Relaxed structures from a DFT study of a Si dangling bond (backed by one Ge, one O and one Si) near the interface of HfO2/SiO2 on Si0.5Ge0.5(001) strained to Si

They can include metastable forms and reference structures, such as a clean host or a free molecule. Learned potentials proposed many of the starting structures, and made any amorphous part.

A periodic cell (Ge40H3Hf33O130Si82, charge +1), relaxed in HSE06:
288
Lattice="10.8885 0 0 0 10.8885 0 1.0953 -0.3708 38.3968" pbc="T T T"
O 2.847 2.723 0.036
O 8.285 8.135 0.091
Si 9.451 9.266 0.137
Si 4.033 3.839 0.162
Si 1.937 7.011 0.248
Si 1.549 1.78 0.254
Si 7.23 6.939 0.331
Si 7.47 1.794 0.426
Si 9.092 3.609 0.443
Si 3.881 9.313 0.728
Si 0.181 8.085 1.435
Si 5.643 2.741 1.55
Si 8.478 0.038 1.566
Si 2.757 0.2 1.582
Si 3.013 5.458 1.576
Ge 5.672 8.152 1.643
Ge 10.934 2.809 1.692
Si 8.304 5.4 1.694
Ge 1.528 9.457 2.912
Si 4.277 1.399 2.96
Ge 1.547 4.183 2.999
Si 9.758 6.775 2.953
Ge 7.046 9.623 2.99
Ge 9.755 1.296 3.114
Ge 6.933 4.067 3.076
Ge 4.284 6.766 3.088
Si 2.915 2.747 4.336
Si 8.396 8.158 4.318
Si 5.586 0.018 4.38
Si 8.368 2.716 4.428
Si 0.164 5.479 4.425
Si 2.927 8.199 4.396
Ge 5.652 5.444 4.538
Ge 0.264 10.834 4.478
Ge 1.624 1.403 5.83
Ge 6.985 1.355 5.784
Ge 4.186 4.075 5.84
Si 9.72 4.084 5.804
Ge 1.56 6.828 5.788
Ge 7.071 6.869 5.846
Si 4.275 9.543 5.8
Ge 9.683 9.484 5.814
Si 2.957 0.01 7.215
Si 8.362 0.019 7.188
Ge 5.62 2.725 7.215
Si 11.056 2.726 7.202
Si 8.4 5.439 7.212
Si 2.902 5.497 7.222
Si 5.618 8.189 7.21
Ge 11.076 8.152 7.244
Si 9.701 1.359 8.583
Ge 1.556 4.103 8.588
Ge 7.002 4.11 8.62
Si 4.277 6.812 8.601
Ge 7.029 9.535 8.597
Ge 1.572 9.556 8.624
Ge 4.271 1.37 8.658
Ge 9.699 6.792 8.669
Si 11.006 -0.017 9.977
Si 8.349 2.694 9.983
Si 2.95 2.807 10.008
Si 5.599 5.452 10.006
Si 2.954 8.172 9.99
Si 8.362 8.194 10.046
Ge 5.688 0.018 10.052
Ge 11.087 5.429 10.076
Ge 1.55 1.37 11.246
Ge 9.627 4.062 11.423
Ge 6.973 6.808 11.4
Ge 1.598 6.854 11.436
Ge 4.308 9.512 11.424
Ge 7.043 1.391 11.512
Si 4.303 4.117 11.456
Si 9.689 9.541 11.451
Si 2.933 0.089 12.65
Ge 11.048 2.633 12.716
Si 2.985 5.514 12.827
Si 8.306 5.468 12.822
Si 11.059 8.188 12.806
Si 8.343 -0.056 12.92
Si 5.624 2.748 12.882
Ge 5.675 8.17 12.921
Ge 1.557 4.077 14.012
Ge 1.623 9.609 14.036
Si 4.247 1.315 14.159
Si 9.695 6.823 14.163
Ge 9.746 1.281 14.264
Ge 6.967 4.126 14.311
Ge 4.212 6.88 14.386
Ge 7.037 9.521 14.482
Si 10.898 5.222 15.343
Si 2.641 2.513 15.372
Si 0.552 0.189 15.516
Si 8.7 2.979 15.491
Si 3.272 8.795 15.529
Si 5.06 10.441 15.513
Si 5.85 5.772 15.661
Si 8.266 7.832 15.773
O 1.569 1.402 15.9
O 9.814 4.109 15.924
O 7.061 6.781 16.068
H 0.757 5.867 16.441
O 3.088 3.305 16.714
O 8.16 2.221 16.824
H 5.303 0.032 16.902
O 11.224 10.272 16.921
O 2.509 8.688 16.999
O 5.138 5.414 17.07
O 8.961 8.065 17.243
Si 1.31 9.372 17.876
O 6.488 3.554 18.245
Si 7.874 2.727 18.335
Si 2.606 3.373 18.261
O 10.067 5.911 18.315
O 1.088 3.98 18.368
Si 5.324 4.647 18.47
Si 9.823 7.497 18.511
O 11.258 8.24 18.536
O 9.248 3.477 18.794
O 2.682 1.89 18.868
O 3.833 4.2 18.949
Si 10.529 4.489 18.962
O 1.993 10.254 19.04
O 7.485 1.5 19.279
O 5.944 5.578 19.635
Si 2.088 0.768 19.85
O 9.042 7.753 19.934
O 0.587 1.279 20.213
O 6.689 10.08 20.291
O 10.747 4.719 20.531
Si 7.555 0.549 20.57
O 9.15 0.265 20.759
Si 6.4 5.193 21.143
O 2.96 0.614 21.19
Si 10.409 1.039 21.376
O 7.843 4.541 21.406
Si 9.222 7.994 21.534
Hf 6.02 8.806 21.619
O 5.299 4.165 21.774
O 6.395 6.667 21.836
O 10.387 8.95 21.918
O 7.096 1.214 21.957
O 3.276 5.774 21.996
Hf 9.736 4.473 22.145
O 10.051 2.421 22.219
O 4.176 8.244 22.21
O 9.338 6.582 22.38
O 7.878 8.566 22.351
O 2.867 3.167 22.505
Si 3.907 4.383 22.527
O 1.582 7.716 22.472
O 11.059 0.286 22.656
Si 3.041 7.202 22.696
O 5.44 10.27 22.898
Hf 3.156 1.053 23.106
Hf 0.72 9.246 23.444
O 11.297 4.82 23.469
Hf 7.602 6.648 23.647
O 2.614 9.974 23.602
Hf 6.6 0.862 23.846
O 4.913 1.953 23.897
O 1.6 1.833 24.045
O 3.861 4.616 24.18
O 6.492 5.025 24.152
Hf 10.454 1.556 24.269
O 8.424 2 24.325
O 8.875 4.88 24.264
O 3.371 7.225 24.369
O 5.904 7.623 24.37
Hf 4.466 9.205 24.443
Hf 1.861 3.844 24.497
Hf 10.447 6.046 25.049
O 11.484 7.842 24.979
O 8.752 7.455 25.102
O 10.659 10.625 25.054
O 6.237 10.17 25.216
Hf 7.521 3.623 25.336
Hf 5.063 5.935 25.313
O 3.729 0.351 25.386
O 11.021 3.081 25.579
O 1.396 5.498 25.778
O 6.594 1.691 25.851
Hf 4.558 2.208 26.026
O 2.731 3.02 26.215
O 5.607 4.024 26.26
Hf 2.175 7.331 26.328
O 3.728 8.79 26.344
O 6.719 6.283 26.653
O 3.775 6.043 26.833
O 8.63 9.779 26.84
O 9.806 6.008 26.926
Hf 6.849 -0.232 27.072
Hf 8.323 7.593 27.098
Hf 10.549 10.441 27.103
O 1.476 0.787 27.18
O 8.006 3.765 27.235
O 1.3 9.133 27.192
Hf 3.04 10.487 27.224
O 9.95 1.469 27.364
Hf 0.955 2.725 27.473
O 4.709 0.916 27.67
O 6.53 8.833 27.88
Hf 6.53 4.93 28.215
O 9.996 7.943 28.341
O 1.955 6.909 28.388
O 7.28 1.15 28.504
O 10.406 3.924 28.525
O 2.259 3.796 28.643
Hf 8.892 2.509 28.696
O 4.926 3.692 28.793
Hf 3.396 5.481 28.808
O 8.046 6.181 28.868
Hf 9.978 5.87 29.059
O 5.236 6.408 29.168
O 2.79 9.724 29.188
O 10.641 10.338 29.189
Hf 0.851 8.522 29.291
Hf 5.615 1.893 29.515
O 0.942 1.877 29.686
O 7.314 3.471 29.731
Hf 5.796 8.341 29.703
O 5.422 10.487 29.963
O 3.754 1.516 30.226
O 11.08 6.95 30.439
Hf 2.379 2.978 30.518
O 9.282 1.877 30.592
O 2.916 5.118 30.699
O 7.405 8.225 30.696
Hf 3.628 10.373 30.83
Hf 10.911 0.494 30.897
O 9.56 4.65 31.083
O 4.437 8.487 31.213
O 0.927 9.367 31.204
O 5.878 2.498 31.571
Hf 7.948 3.242 31.711
O 1.97 0.854 31.924
O 1.09 3.695 31.985
Si 10.607 4.498 32.288
Si 7.737 8.42 32.259
O 3.534 3.398 32.387
O 7.103 4.924 32.419
Hf 11.181 7.869 32.447
O 9.194 7.86 32.535
O 9.904 0.101 32.601
O 2.421 7.223 32.582
O 7.485 9.963 32.644
Si 4.852 2.607 32.833
Hf 2.537 5.196 32.764
O 11.263 5.816 32.938
O 7.842 1.718 32.969
O 3.248 9.85 33.016
O 6.533 7.599 33.076
Si 8.436 0.255 33.242
O 4.273 1.137 33.226
Si 2.77 0.48 33.304
O 4.76 5.961 33.268
Hf 4.089 7.963 33.256
O 9.81 3.582 33.403
Si 6.406 5.951 33.41
O 5.447 3.318 34.18
O 11.221 8.701 34.263
O 1.944 0.781 34.625
O 2.47 5.224 34.738
O 7.212 5.858 34.832
O 8.289 0.066 34.87
Si 10.011 3.429 35.05
O 3.461 7.647 35.139
O 11.533 2.883 35.418
O 8.825 2.501 35.602
O 9.659 4.903 35.602
O 9.3 7.453 35.601
Si 1.975 1.949 35.747
O 3.505 2.53 35.681
Si 5.13 2.787 35.695
Si 2.49 6.481 35.738
Si 10.795 8.129 35.691
O 6.219 1.566 35.838
Si 8.516 6.051 35.779
Si 7.831 1.242 35.869
O 11.878 6.997 36.087
O 5.46 3.769 36.966
O 10.832 9.205 36.951
O 1.878 1.241 37.211
O 2.943 5.917 37.208
O 7.898 5.962 37.289
O 8.137 0.776 37.382
H 10.684 3.657 37.518
O 4.003 7.96 38.322

A periodic cell (Ge40H3Hf33O130Si82, net moment 1 μB), relaxed in HSE06:
288
Lattice="10.8885 0 0 0 10.8885 0 1.0953 -0.3708 38.3968" pbc="T T T"
O 2.844 2.732 0.027
O 8.315 8.109 0.076
Si 4.031 3.84 0.176
Si 9.461 9.255 0.153
Si 4.043 9.446 0.245
Si 1.594 1.724 0.282
Si 1.97 7.048 0.252
Si 7.476 1.793 0.444
Si 7.214 6.955 0.357
Si 9.103 3.599 0.458
Si 2.822 0.088 1.515
Si 0.199 8.091 1.45
Ge 5.601 8.208 1.544
Si 8.472 0.028 1.577
Si 5.639 2.733 1.558
Si 3.021 5.474 1.58
Ge 0.064 2.782 1.684
Si 8.301 5.398 1.694
Si 4.248 1.369 2.924
Si 9.757 6.776 2.946
Ge 1.532 9.501 2.896
Ge 1.544 4.185 2.983
Ge 4.309 6.819 3.04
Ge 7.011 9.592 2.952
Ge 9.744 1.303 3.117
Ge 6.921 4.075 3.076
Si 2.908 2.734 4.31
Si 8.38 8.156 4.3
Si 5.577 0.011 4.352
Si 8.353 2.723 4.424
Si 0.163 5.477 4.415
Si 2.919 8.213 4.361
Ge 5.627 5.467 4.511
Ge 0.248 10.824 4.464
Ge 6.972 1.346 5.766
Ge 1.608 1.399 5.81
Ge 4.178 4.076 5.811
Si 9.715 4.086 5.796
Ge 1.565 6.836 5.763
Ge 7.061 6.865 5.831
Si 4.267 9.541 5.781
Ge 9.664 9.488 5.801
Si 2.949 0.01 7.196
Si 8.347 0.016 7.178
Ge 5.61 2.725 7.19
Si 11.051 2.723 7.19
Si 8.392 5.44 7.201
Si 2.894 5.495 7.201
Si 5.61 8.189 7.194
Ge 11.068 8.152 7.219
Ge 4.262 1.373 8.64
Si 9.691 1.357 8.569
Ge 1.548 4.105 8.574
Ge 6.993 4.105 8.604
Si 4.269 6.81 8.584
Ge 7.016 9.535 8.587
Ge 1.563 9.554 8.605
Ge 9.694 6.796 8.654
Ge 5.675 0.019 10.04
Si 10.998 -0.02 9.963
Si 8.341 2.693 9.971
Si 2.942 2.808 9.994
Si 5.591 5.45 9.991
Si 2.945 8.171 9.975
Si 8.355 8.195 10.033
Ge 11.079 5.431 10.063
Ge 1.542 1.368 11.233
Si 4.296 4.117 11.445
Ge 9.62 4.063 11.411
Ge 6.967 6.805 11.386
Ge 1.591 6.854 11.426
Ge 4.297 9.512 11.413
Si 9.683 9.541 11.441
Ge 7.034 1.388 11.501
Si 2.923 0.088 12.641
Ge 11.042 2.633 12.705
Si 2.978 5.513 12.818
Si 8.298 5.467 12.812
Si 11.051 8.188 12.798
Si 8.337 -0.055 12.911
Si 5.617 2.747 12.872
Ge 5.668 8.168 12.909
Ge 1.551 4.075 14.006
Ge 1.615 9.608 14.032
Si 4.24 1.314 14.149
Si 9.688 6.821 14.155
Ge 9.741 1.282 14.256
Ge 6.961 4.124 14.303
Ge 4.208 6.877 14.38
Ge 7.032 9.518 14.471
Si 10.89 5.22 15.334
Si 2.636 2.51 15.365
Si 0.547 0.191 15.511
Si 8.695 2.979 15.485
Si 3.268 8.794 15.521
Si 5.054 10.439 15.502
Si 5.848 5.771 15.654
Si 8.261 7.83 15.766
O 1.564 1.402 15.904
O 9.807 4.109 15.927
O 7.058 6.779 16.074
H 0.744 5.865 16.436
O 3.088 3.298 16.714
O 8.158 2.224 16.826
H 5.294 0.029 16.893
O 11.221 10.278 16.924
O 2.509 8.692 16.999
O 5.144 5.408 17.071
O 8.957 8.06 17.243
Si 1.309 9.375 17.871
Si 7.879 2.725 18.335
Si 2.609 3.369 18.258
O 6.491 3.55 18.265
O 10.068 5.911 18.327
O 1.092 3.979 18.374
Si 5.326 4.645 18.471
Si 9.823 7.5 18.508
O 11.256 8.243 18.536
O 9.252 3.474 18.801
O 2.682 1.89 18.877
O 3.836 4.196 18.95
Si 10.533 4.487 18.964
O 1.99 10.253 19.045
O 7.496 1.496 19.285
O 5.942 5.577 19.641
Si 2.089 0.765 19.854
O 9.046 7.757 19.938
O 0.588 1.276 20.224
O 6.692 10.08 20.301
O 10.751 4.712 20.536
Si 7.559 0.55 20.577
O 9.152 0.261 20.776
Si 6.404 5.192 21.146
O 2.961 0.611 21.196
Si 10.413 1.037 21.387
O 7.848 4.539 21.411
Si 9.228 7.992 21.537
Hf 6.026 8.804 21.627
O 5.305 4.164 21.782
O 6.403 6.666 21.841
O 10.392 8.945 21.929
O 7.097 1.215 21.964
O 3.281 5.772 22.003
Hf 9.742 4.471 22.15
O 10.056 2.419 22.23
O 4.181 8.242 22.21
O 9.342 6.579 22.383
O 7.885 8.565 22.358
O 2.875 3.165 22.513
Si 3.913 4.382 22.535
O 1.588 7.714 22.482
O 11.063 0.283 22.667
Si 3.048 7.202 22.703
O 5.445 10.267 22.907
Hf 3.163 1.05 23.111
O 11.303 4.816 23.477
Hf 0.726 9.244 23.455
O 2.621 9.971 23.61
Hf 7.61 6.647 23.654
Hf 6.606 0.86 23.855
O 4.919 1.949 23.905
O 1.607 1.829 24.051
O 3.867 4.616 24.187
O 6.499 5.023 24.157
Hf 10.461 1.553 24.283
O 8.431 1.995 24.333
O 8.882 4.878 24.272
O 3.38 7.226 24.375
O 5.911 7.622 24.375
Hf 1.868 3.84 24.507
Hf 4.473 9.206 24.455
O 11.491 7.839 24.988
Hf 10.454 6.042 25.059
O 8.76 7.452 25.11
O 10.666 10.62 25.064
O 6.247 10.168 25.224
Hf 7.527 3.62 25.345
Hf 5.072 5.933 25.321
O 3.739 0.343 25.394
O 11.031 3.076 25.589
O 1.405 5.495 25.784
O 6.602 1.689 25.857
Hf 4.566 2.201 26.038
O 2.741 3.015 26.221
O 5.613 4.02 26.262
Hf 2.185 7.327 26.339
O 3.737 8.786 26.355
O 6.729 6.279 26.658
O 3.784 6.039 26.838
O 9.816 6.006 26.935
O 8.638 9.776 26.85
Hf 6.855 -0.236 27.085
Hf 8.332 7.589 27.111
Hf 10.557 10.436 27.118
O 1.486 0.781 27.185
O 8.015 3.763 27.239
O 1.31 9.129 27.202
Hf 3.049 10.48 27.24
O 9.959 1.464 27.372
Hf 0.966 2.719 27.49
O 4.722 0.906 27.675
O 6.536 8.831 27.89
Hf 6.541 4.926 28.226
O 10.005 7.941 28.35
O 1.971 6.909 28.395
O 7.291 1.148 28.511
O 10.416 3.922 28.53
O 2.272 3.793 28.647
Hf 8.903 2.506 28.709
O 4.939 3.687 28.796
Hf 3.408 5.477 28.821
O 8.055 6.182 28.874
Hf 9.987 5.865 29.076
O 5.248 6.404 29.174
O 2.801 9.725 29.202
O 10.653 10.335 29.198
Hf 0.861 8.517 29.306
Hf 5.627 1.89 29.532
O 0.954 1.875 29.685
O 7.329 3.473 29.738
Hf 5.802 8.34 29.719
O 5.438 10.491 29.976
O 3.763 1.515 30.226
O 11.096 6.942 30.441
Hf 2.389 2.977 30.529
O 9.299 1.877 30.595
O 2.928 5.112 30.704
O 7.412 8.218 30.704
Hf 3.643 10.374 30.849
Hf 10.925 0.491 30.91
O 9.574 4.653 31.083
O 4.446 8.488 31.221
O 0.931 9.362 31.213
O 5.885 2.503 31.574
Hf 7.961 3.244 31.728
O 1.978 0.851 31.927
O 1.098 3.692 31.988
Si 10.617 4.497 32.295
Si 7.748 8.411 32.269
O 3.542 3.393 32.39
O 7.11 4.925 32.422
O 9.206 7.849 32.527
Hf 11.195 7.868 32.474
O 9.912 0.1 32.603
O 2.433 7.218 32.588
O 7.5 9.955 32.647
Si 4.861 2.604 32.843
Hf 2.55 5.192 32.785
O 11.275 5.813 32.942
O 7.846 1.708 32.958
O 3.249 9.845 33.021
O 6.544 7.593 33.085
O 4.282 1.124 33.206
Si 8.445 0.25 33.252
Si 2.776 0.477 33.316
O 4.769 5.958 33.273
Hf 4.095 7.958 33.285
O 9.814 3.579 33.401
Si 6.416 5.945 33.426
O 5.454 3.313 34.185
O 11.216 8.71 34.27
O 1.951 0.778 34.631
O 2.479 5.216 34.745
O 7.221 5.848 34.841
O 8.296 0.066 34.873
Si 10.02 3.425 35.061
O 3.459 7.628 35.143
O 11.541 2.871 35.416
O 8.823 2.5 35.584
O 9.67 4.903 35.593
O 9.299 7.452 35.589
O 3.513 2.522 35.666
Si 5.137 2.783 35.711
Si 10.79 8.132 35.705
O 6.227 1.562 35.831
Si 1.986 1.938 35.772
Si 8.524 6.048 35.801
Si 2.487 6.465 35.764
Si 7.837 1.239 35.882
O 11.87 6.986 36.061
O 5.467 3.768 36.97
O 10.841 9.201 36.958
O 1.901 1.227 37.224
O 2.915 5.901 37.228
O 7.916 5.953 37.301
O 8.157 0.785 37.387
H 10.665 3.644 37.519
O 3.998 7.963 38.256

A periodic cell (Ge40H3Hf33O130Si82, charge -1), relaxed in HSE06:
288
Lattice="10.8885 0 0 0 10.8885 0 1.0953 -0.3708 38.3968" pbc="T T T"
O 2.829 2.745 0.026
O 8.317 8.095 0.076
Si 4.02 3.844 0.192
Si 9.455 9.245 0.175
Si 1.619 1.686 0.303
Si 1.967 7.061 0.25
Si 7.165 6.987 0.383
Si 7.473 1.794 0.465
Si 9.093 3.603 0.474
Si 2.914 0.003 1.405
Ge 5.495 8.319 1.413
Si 0.2 8.088 1.465
Si 8.46 0.021 1.592
Si 5.625 2.725 1.569
Si 3.025 5.494 1.586
Ge 0.07 2.773 1.674
Si 8.279 5.411 1.695
Si 4.215 1.336 2.89
Si 9.746 6.775 2.947
Ge 1.569 9.527 2.851
Ge 6.97 9.557 2.912
Ge 1.544 4.188 2.971
Ge 4.346 6.873 2.99
Ge 9.745 1.304 3.114
Ge 6.914 4.074 3.076
Si 5.567 0.005 4.324
Si 2.907 2.726 4.288
Si 2.921 8.214 4.332
Si 8.361 8.16 4.283
Si 8.349 2.721 4.42
Si 0.159 5.475 4.407
Ge 0.263 10.814 4.434
Ge 5.613 5.488 4.483
Ge 6.96 1.337 5.747
Ge 1.568 6.841 5.742
Ge 1.603 1.398 5.794
Ge 4.172 4.083 5.784
Si 9.712 4.085 5.789
Ge 7.055 6.863 5.82
Si 4.261 9.539 5.764
Ge 9.662 9.494 5.774
Si 2.946 0.011 7.181
Si 8.344 0.016 7.161
Ge 5.604 2.729 7.167
Si 11.049 2.72 7.179
Si 8.387 5.442 7.191
Si 2.89 5.497 7.185
Si 5.603 8.189 7.181
Ge 11.064 8.154 7.196
Ge 4.259 1.377 8.623
Si 9.685 1.356 8.558
Ge 1.546 4.105 8.561
Ge 6.987 4.102 8.59
Si 4.263 6.81 8.572
Ge 9.693 6.8 8.64
Ge 7.013 9.534 8.573
Ge 1.559 9.553 8.59
Ge 5.672 0.021 10.025
Si 10.994 -0.021 9.951
Si 8.337 2.693 9.96
Si 2.939 2.808 9.983
Si 5.586 5.449 9.979
Ge 11.077 5.432 10.05
Si 2.94 8.172 9.964
Si 8.352 8.197 10.022
Ge 1.539 1.368 11.223
Si 4.292 4.117 11.436
Ge 9.617 4.065 11.4
Ge 6.963 6.805 11.375
Ge 1.588 6.853 11.418
Ge 4.294 9.515 11.402
Si 9.68 9.541 11.433
Ge 7.03 1.388 11.491
Si 2.919 0.088 12.633
Ge 11.04 2.635 12.696
Si 2.975 5.513 12.812
Si 8.295 5.468 12.803
Si 11.048 8.189 12.791
Si 8.335 -0.054 12.903
Si 5.614 2.747 12.864
Ge 5.664 8.168 12.9
Ge 1.548 4.074 14.003
Ge 1.613 9.608 14.029
Si 4.237 1.315 14.142
Si 9.684 6.821 14.15
Ge 9.739 1.283 14.252
Ge 6.958 4.124 14.297
Ge 4.207 6.877 14.376
Ge 7.03 9.517 14.464
Si 10.885 5.219 15.328
Si 2.635 2.51 15.362
Si 0.546 0.194 15.507
Si 8.692 2.981 15.481
Si 3.268 8.795 15.516
Si 5.053 10.44 15.494
Si 5.849 5.772 15.65
Si 8.259 7.831 15.761
O 1.564 1.403 15.91
O 9.803 4.11 15.932
O 7.057 6.779 16.081
H 0.735 5.863 16.435
O 3.088 3.293 16.718
O 8.157 2.229 16.829
H 5.289 0.03 16.887
O 11.22 10.284 16.927
O 2.511 8.699 17.002
O 5.151 5.405 17.074
O 8.956 8.059 17.245
Si 1.31 9.38 17.868
Si 7.883 2.725 18.338
Si 2.611 3.369 18.259
O 6.493 3.548 18.283
O 10.071 5.914 18.341
O 1.095 3.98 18.382
Si 5.329 4.647 18.473
Si 9.824 7.504 18.507
O 11.257 8.249 18.538
O 9.255 3.475 18.808
O 2.683 1.894 18.89
O 3.838 4.198 18.953
Si 10.535 4.488 18.969
O 1.987 10.255 19.05
O 7.507 1.495 19.292
O 5.941 5.579 19.648
Si 2.089 0.765 19.86
O 9.05 7.764 19.943
O 0.589 1.276 20.236
O 6.693 10.083 20.314
O 10.753 4.708 20.544
Si 7.561 0.552 20.587
O 9.153 0.26 20.793
O 2.96 0.61 21.206
Si 6.408 5.193 21.151
Si 10.415 1.037 21.401
O 7.851 4.539 21.418
Si 9.231 7.994 21.542
Hf 6.029 8.804 21.639
O 5.308 4.167 21.79
O 6.408 6.667 21.848
O 10.396 8.944 21.94
O 7.096 1.219 21.973
O 3.282 5.774 22.011
O 10.059 2.42 22.243
Hf 9.746 4.471 22.158
O 4.182 8.242 22.207
O 9.344 6.579 22.387
O 7.889 8.566 22.366
O 2.88 3.165 22.523
Si 3.916 4.385 22.544
O 1.59 7.714 22.492
O 11.064 0.282 22.68
Si 3.052 7.204 22.711
O 5.447 10.268 22.918
Hf 3.167 1.049 23.121
O 11.307 4.814 23.486
Hf 0.728 9.243 23.467
O 2.624 9.97 23.618
Hf 7.615 6.648 23.663
Hf 6.61 0.86 23.866
O 4.923 1.949 23.915
O 1.611 1.828 24.059
O 3.869 4.621 24.195
O 6.504 5.026 24.163
Hf 10.466 1.552 24.299
O 8.436 1.994 24.342
O 8.887 4.879 24.28
O 3.386 7.231 24.381
O 5.916 7.626 24.38
Hf 1.873 3.84 24.519
Hf 4.476 9.21 24.471
O 11.495 7.838 24.999
Hf 10.457 6.041 25.073
O 8.764 7.451 25.12
O 10.671 10.618 25.076
O 6.254 10.168 25.235
Hf 5.079 5.934 25.331
O 3.745 0.339 25.403
Hf 7.529 3.621 25.355
O 11.037 3.075 25.6
O 1.41 5.495 25.792
O 6.607 1.69 25.866
Hf 4.571 2.196 26.053
O 2.747 3.012 26.228
O 5.616 4.019 26.264
Hf 2.19 7.326 26.352
O 3.743 8.785 26.367
O 6.734 6.276 26.666
O 3.789 6.039 26.843
O 9.822 6.006 26.946
O 8.641 9.775 26.863
Hf 6.856 -0.238 27.101
Hf 8.337 7.588 27.127
Hf 10.561 10.433 27.135
O 1.493 0.778 27.191
O 8.02 3.764 27.246
O 1.317 9.127 27.213
Hf 3.053 10.476 27.259
O 9.964 1.462 27.381
Hf 0.973 2.715 27.508
O 4.731 0.897 27.683
O 6.538 8.83 27.904
Hf 6.548 4.925 28.24
O 1.983 6.912 28.404
O 10.009 7.943 28.361
O 7.298 1.149 28.521
O 10.422 3.922 28.536
Hf 8.91 2.506 28.723
O 2.281 3.793 28.652
O 4.949 3.683 28.8
Hf 3.416 5.476 28.832
O 8.06 6.185 28.881
Hf 9.992 5.863 29.096
O 5.255 6.402 29.181
O 2.809 9.728 29.218
O 10.66 10.335 29.208
Hf 0.868 8.515 29.323
Hf 5.635 1.889 29.552
O 0.961 1.876 29.685
O 7.339 3.477 29.748
Hf 5.802 8.341 29.74
O 5.448 10.498 29.991
O 3.767 1.517 30.227
O 11.108 6.937 30.444
Hf 2.394 2.98 30.541
O 9.313 1.88 30.602
O 2.934 5.111 30.707
O 7.413 8.21 30.715
Hf 10.934 0.491 30.925
Hf 3.653 10.376 30.872
O 9.583 4.661 31.084
O 4.452 8.494 31.237
O 0.932 9.361 31.225
O 5.888 2.509 31.581
Hf 7.969 3.25 31.749
O 1.981 0.851 31.931
O 1.1 3.693 31.991
Si 10.621 4.5 32.303
Si 7.754 8.403 32.282
O 3.546 3.393 32.391
O 7.107 4.927 32.426
O 9.215 7.841 32.523
Hf 11.204 7.872 32.503
O 9.917 0.101 32.607
O 2.441 7.222 32.599
O 7.511 9.949 32.65
Hf 2.56 5.196 32.803
O 7.847 1.699 32.948
Si 4.863 2.604 32.854
O 11.283 5.816 32.946
O 3.242 9.843 33.032
O 6.55 7.589 33.097
O 4.284 1.117 33.188
Si 8.449 0.246 33.264
Si 2.774 0.478 33.329
O 4.769 5.96 33.282
Hf 4.094 7.961 33.331
O 9.808 3.583 33.397
Si 6.417 5.941 33.444
O 5.453 3.311 34.191
O 11.206 8.715 34.284
O 1.946 0.783 34.635
O 2.471 5.199 34.75
O 8.302 0.067 34.878
O 7.219 5.837 34.851
Si 10.019 3.424 35.072
O 3.439 7.599 35.153
O 11.541 2.87 35.412
O 8.818 2.496 35.568
O 9.666 4.905 35.587
O 9.286 7.451 35.583
O 3.514 2.518 35.654
Si 5.138 2.78 35.727
Si 10.776 8.128 35.724
O 6.232 1.566 35.824
Si 1.986 1.936 35.792
Si 8.518 6.047 35.824
Si 2.466 6.438 35.792
Si 7.837 1.234 35.898
O 11.848 6.966 36.044
O 5.464 3.768 36.977
O 10.839 9.191 36.971
O 1.905 1.227 37.234
O 2.871 5.859 37.246
O 7.918 5.946 37.316
O 8.173 0.796 37.394
H 10.63 3.627 37.518
O 3.939 7.967 38.207
Si 5.164 9.139 38.182
